Relaxed surfaces of PbRe4O12 (Im-3m)

Miller indices refer to the conventional cell with roughly a = 7.6 Å. A slab's termination, or an adsorbate's site, needn't be the most stable one. Unless it was free, the lattice is the bulk crystal's, which may come from another functional.

A (310) slab (60 O, 5 Pb and 20 Re atoms), relaxed in r2SCAN with the first 34 atoms held:
85
Lattice="7.6161 0 0 -3.808 12.0421 0 0 0 25.978" pbc="T T F"
O 0 3.62 10.894
Re 1.904 3.613 10.88
O 3.808 3.605 10.865
Re 5.712 3.613 10.88
Pb 3.808 9.634 10.88
O 1.893 5.415 11.493
O 5.723 5.415 11.493
O -1.915 11.429 11.478
O 1.915 11.429 11.478
Re -1.904 7.225 12.084
O 0 7.211 12.091
Re 1.904 7.225 12.084
O 3.808 7.24 12.077
O 1.893 3.021 12.69
O 5.723 3.021 12.69
O -1.915 9.035 12.675
O 1.915 9.035 12.675
Pb 0 4.817 13.288
Re -1.904 10.838 13.288
O 0 10.845 13.303
Re 1.904 10.838 13.288
O 3.808 10.831 13.274
O 1.915 0.599 13.901
O 5.701 0.599 13.901
O -1.893 6.612 13.887
O 1.893 6.612 13.887
O 0 2.423 14.485
Re 1.904 2.408 14.492
O 3.808 2.394 14.5
Re 5.712 2.408 14.492
O 1.893 4.218 15.084
O 5.723 4.218 15.084
O -1.893 10.247 15.098
O 1.893 10.247 15.098
O -1.915 7.371 6.949
O 1.915 7.371 6.949
O 3.809 5.638 7.726
O 0.001 5.655 7.72
Pb 3.808 2.102 7.807
Re 1.9 5.674 7.799
Re 5.719 5.674 7.799
O 2.152 0.626 7.937
O 5.464 0.625 7.937
Re -1.874 8.379 8.53
O 0 8.404 8.455
Re 1.874 8.379 8.531
O 3.808 8.403 8.498
O -1.916 10.228 9.005
O 1.917 10.228 9.006
O 1.901 4.367 9.078
O 5.715 4.367 9.078
O 0 0.011 9.601
Re 1.925 0.033 9.657
Re 5.691 0.033 9.657
O 0 12.032 9.811
O 1.906 1.823 10.25
O 5.71 1.823 10.249
O -1.89 7.923 10.308
O 1.89 7.922 10.308
O 3.808 6.05 15.528
Re 1.942 6.003 15.714
Re 5.674 6.003 15.714
Pb -0.001 11.848 15.673
O 0 5.923 15.764
O -1.864 7.84 16.061
O 1.863 7.84 16.061
O 1.905 1.812 16.349
O 5.712 1.812 16.349
O 3.808 9.569 16.685
Re -1.952 9.453 16.906
Re 1.952 9.453 16.906
O 0 9.558 16.972
O 2.178 5.704 17.467
O 5.437 5.704 17.467
O -1.929 11.28 17.686
O 1.93 11.28 17.686
O 3.808 0.99 17.946
O 0 1.044 17.99
Re 1.867 1.049 18.022
Re 5.747 1.049 18.022
O -2.195 8.669 18.464
O 2.196 8.669 18.464
Pb 3.808 6.753 18.834
O 1.933 1.839 19.518
O 5.684 1.839 19.518

A (310) slab (60 O, 5 Pb and 20 Re atoms), relaxed in r2SCAN with the first 30 atoms held:
85
Lattice="7.6161 0 0 -3.808 12.0421 0 0 0 26.5477" pbc="T T F"
O 3.808 10.831 11.45
Pb 0 4.817 11.464
Re -1.904 10.838 11.464
O 0 10.845 11.478
Re 1.904 10.838 11.464
O 1.915 0.599 12.077
O 5.701 0.599 12.077
O -1.893 6.612 12.062
O 1.893 6.612 12.062
O 0 2.423 12.661
Re 1.904 2.408 12.668
O 3.808 2.394 12.675
Re 5.712 2.408 12.668
O 1.893 4.218 13.259
O 5.723 4.218 13.259
O -1.893 10.247 13.274
O 1.893 10.247 13.274
Pb 3.808 0 13.872
Re -1.904 6.021 13.872
O 0 6.014 13.858
Re 1.904 6.021 13.872
O 3.808 6.028 13.887
O 1.915 1.796 14.471
O 5.701 1.796 14.471
O -1.915 7.824 14.485
O 1.915 7.824 14.485
Re -1.904 9.634 15.077
O 0 9.648 15.069
Re 1.904 9.634 15.077
O 3.808 9.619 15.084
O -1.971 11.369 6.679
O 1.972 11.369 6.679
Pb 3.808 8.777 7.408
O 1.903 2.182 7.912
O 5.714 2.182 7.912
Re 1.906 0.318 8.063
Re 5.711 0.318 8.063
O 3.808 0.386 8.077
O 0 0.405 8.184
O -2.159 7.872 8.514
O 2.159 7.872 8.514
O 0 3.702 9.022
O 3.808 3.668 9.012
Re 1.937 3.662 9.118
Re 5.679 3.662 9.118
O 1.924 5.446 9.628
O 5.692 5.446 9.628
O -1.88 11.43 9.609
O 1.88 11.43 9.609
O 0 7.25 10.184
Re -1.94 7.314 10.264
Re 1.94 7.314 10.264
O 3.808 7.259 10.413
O 1.895 2.982 10.801
O 5.721 2.982 10.8
O -1.884 9.058 10.862
O 1.884 9.058 10.861
O -1.908 11.447 15.704
O 1.908 11.447 15.703
O 1.965 5.516 15.806
O 5.651 5.516 15.806
O 0 1.237 16.126
Pb 3.808 7.044 16.232
O 3.808 1.104 16.347
Re 1.867 1.186 16.294
Re 5.749 1.186 16.294
O 1.948 3.032 16.608
O 5.668 3.032 16.608
O -1.916 9.246 16.994
O 1.916 9.246 16.995
O 0 4.743 17.316
Re 1.861 4.589 17.553
Re 5.756 4.588 17.553
O 3.808 4.713 17.624
O 1.645 0.917 18.061
O 5.971 0.917 18.061
Re -1.883 8.048 18.35
Re 1.885 8.049 18.35
O 0 8.057 18.314
O -1.875 6.273 18.643
O 1.875 6.274 18.642
O 3.809 8.158 18.574
O 1.599 3.703 19.044
O 6.017 3.702 19.044
Pb 0 1.805 19.445

A (100) slab (36 O, 3 Pb and 12 Re atoms), relaxed in r2SCAN with the first 17 atoms held:
51
Lattice="7.6161 0 0 0 7.6161 0 0 0 24.0515" pbc="T T F"
O 1.915 1.915 11.068
O 5.701 1.915 11.068
Pb 3.808 3.808 11.068
O 1.915 5.701 11.068
O 5.701 5.701 11.068
O 1.893 0 12.983
O 5.723 0 12.983
O 0 1.893 12.983
Re 1.904 1.904 12.972
O 3.808 1.915 12.961
Re 5.712 1.904 12.972
O 1.915 3.808 12.961
O 5.701 3.808 12.961
O 0 5.723 12.983
Re 1.904 5.712 12.972
O 3.808 5.701 12.961
Re 5.712 5.712 12.972
Pb 0 0 6.525
O 1.627 1.627 7.374
O 5.989 1.627 7.374
O 1.627 5.989 7.374
O 5.989 5.989 7.374
Re 1.864 1.864 9.12
O 3.808 1.916 9.08
Re 5.752 1.864 9.12
O 1.916 3.808 9.08
O 5.7 3.808 9.08
O 3.808 5.7 9.08
Re 1.864 5.752 9.12
Re 5.752 5.752 9.12
O 1.907 0 9.337
O 5.709 0 9.337
O 0 1.907 9.337
O 0 5.709 9.337
Pb 0 0 14.884
O 1.89 1.89 14.913
O 5.726 1.89 14.913
O 1.89 5.726 14.913
O 5.726 5.726 14.913
Re 1.93 1.93 16.756
Re 5.686 1.93 16.756
Re 1.93 5.686 16.756
Re 5.686 5.686 16.756
O 1.906 0 16.922
O 5.71 0 16.922
O 0 1.906 16.922
O 3.808 1.918 16.922
O 1.918 3.808 16.922
O 5.698 3.808 16.922
O 0 5.71 16.922
O 3.808 5.698 16.922

A (211) slab (48 O, 4 Pb and 16 Re atoms), relaxed in r2SCAN with the first 21 atoms held:
68
Lattice="6.5957 0 0 0 10.7708 0 0 0 26.9756" pbc="T T F"
O 4.397 1.338 11.915
O 4.41 4.047 11.933
O 4.41 6.724 11.933
O 4.397 9.432 11.915
Re 3.298 0 12.706
O 0 2.709 12.706
Pb 0 5.385 12.706
Re 3.298 5.385 12.706
O 0 8.062 12.706
O 2.199 1.338 13.497
O 2.185 4.047 13.479
O 2.185 6.724 13.479
O 2.199 9.432 13.497
O 4.384 0 14.27
Re 1.099 2.693 14.26
O 4.41 5.385 14.251
Re 1.099 8.078 14.26
O 0.013 1.338 15.042
O 0 4.047 15.024
O 0 6.724 15.024
O 0.013 9.432 15.042
O 3.764 2.682 6.656
O 3.761 8.085 6.654
O 6.487 5.372 8.147
O 6.595 0.001 8.156
Re 3.204 2.784 8.253
Re 3.2 7.984 8.25
O 2.111 4.106 8.624
O 2.1 6.667 8.625
O 2.271 1.327 8.739
O 2.269 9.442 8.741
Pb 4.682 10.766 9.423
O 4.508 2.68 9.498
Re 0.899 5.385 9.522
O 4.503 8.089 9.498
Re 1.117 10.769 9.579
O 0.014 1.338 10.403
O 0.015 9.429 10.401
O 0.012 4.034 10.455
O 0.011 6.733 10.451
O 2.245 0 11.139
O 2.194 5.384 11.121
Re 5.521 2.672 11.216
Re 5.521 8.097 11.215
Pb 2.25 10.769 15.652
Re 5.427 5.403 15.758
O 2.213 8.228 15.8
Re 5.492 10.758 15.813
O 2.192 2.66 15.882
O 4.329 6.763 16.392
O 4.371 4.04 16.475
O 4.42 1.323 16.588
O 4.419 9.414 16.718
Re 3.483 2.715 17.367
Re 3.376 7.976 17.355
O 0.013 0.023 17.464
O 1.997 6.576 17.643
O 6.092 5.586 17.678
O 2.322 1.37 18.332
O 2.484 4.11 18.39
O 2.218 9.322 18.365
Re 1.112 5.257 18.486
O 4.577 2.854 18.807
Re 1.251 10.768 18.752
O 4.086 7.522 18.884
Pb 4.66 4.981 19.689
O 0.37 4.726 20.011
O 0.649 0.03 20.339

A (411) slab (72 O, 6 Pb and 24 Re atoms), relaxed in r2SCAN with the first 38 atoms held:
102
Lattice="10.7708 0 0 -5.3854 11.4241 0 0 0 25.3123" pbc="T T F"
O 1.338 1.915 10.85
O 4.047 1.908 10.872
O 6.724 1.908 10.872
O 9.432 1.915 10.85
Re 2.693 3.173 11.307
Re 8.078 3.173 11.307
O -2.709 8.885 11.307
O 2.709 8.885 11.307
Pb 5.385 8.885 11.307
O -1.338 4.439 11.742
O 1.338 4.439 11.742
O 4.047 4.431 11.764
O 6.724 4.431 11.764
O 5.385 0.015 12.21
Re 0 5.712 12.205
Re 5.385 5.712 12.205
O 5.385 11.409 12.199
O 4.047 6.993 12.645
O 6.724 6.993 12.645
O -1.338 6.985 12.667
O 1.338 6.985 12.667
O 2.709 2.539 13.102
Pb 5.385 2.539 13.102
O 8.062 2.539 13.102
Re -2.693 8.251 13.102
Re 2.693 8.251 13.102
O -4.047 9.516 13.538
O 4.047 9.516 13.538
O -1.338 9.509 13.559
O 1.338 9.509 13.559
O 0 5.093 14.005
O 5.385 5.062 13.994
Re 0 10.789 14
Re 5.385 10.789 14
O 4.047 0.646 14.441
O 6.724 0.646 14.441
O 1.338 0.638 14.462
O 9.432 0.638 14.462
O 8.047 3.735 6.479
O 2.85 3.525 6.635
Pb 3.963 0.664 6.981
Re 8.072 4.766 7.831
O 2.662 10.256 7.776
O -2.487 10.372 7.795
Re 2.793 4.727 7.867
O -1.212 5.804 7.91
O 4.199 5.828 7.852
O 6.699 5.904 7.937
O 1.35 5.816 7.99
O 5.252 1.151 8.626
O 0.011 1.3 8.7
Re 5.406 7.118 8.7
Re 0.022 7.084 8.759
O -1.333 8.286 9.049
O 1.317 8.337 8.993
O 4.025 8.31 8.963
O 6.764 8.366 8.984
Pb -0.014 3.439 9.371
O 2.693 3.855 9.445
O 8.069 3.882 9.414
Re 2.646 9.656 9.373
Re -2.613 9.593 9.474
O -4.018 10.789 9.981
O 1.349 10.818 9.995
O 4.062 10.767 9.989
O -1.317 10.759 10.079
Re 0.019 0.597 10.398
Re 5.384 0.623 10.415
O -0.009 6.3 10.394
O 5.409 6.299 10.352
Pb 0.003 7.444 14.732
Re 2.641 1.871 14.885
O -2.648 7.641 14.937
O 2.683 7.668 14.946
Re 8.131 1.835 15.004
O 1.344 3.165 15.228
O -1.32 3.146 15.327
O 4.042 3.141 15.302
O 6.715 3.147 15.277
Re 0.023 4.308 15.843
O 5.363 10.087 15.836
O 0 10.13 15.91
Re 5.387 4.294 15.95
O -1.305 5.613 16.319
O 1.354 5.653 16.264
O 4.055 5.641 16.352
O 6.755 5.598 16.351
O 8.089 1.329 16.64
Re -2.707 6.815 16.594
Re 2.743 6.864 16.595
O 2.553 1.368 16.688
O 6.785 8.112 17.335
O -1.413 8.126 17.36
O 1.417 8.15 17.36
O 3.978 8.163 17.445
Re 5.41 9.242 17.383
O 0.169 3.55 17.513
O 5.374 3.685 17.539
Re -0.006 9.247 17.476
Pb 1.238 1.799 18.32
O 5.57 10.425 18.627
O -0.041 10.232 18.86
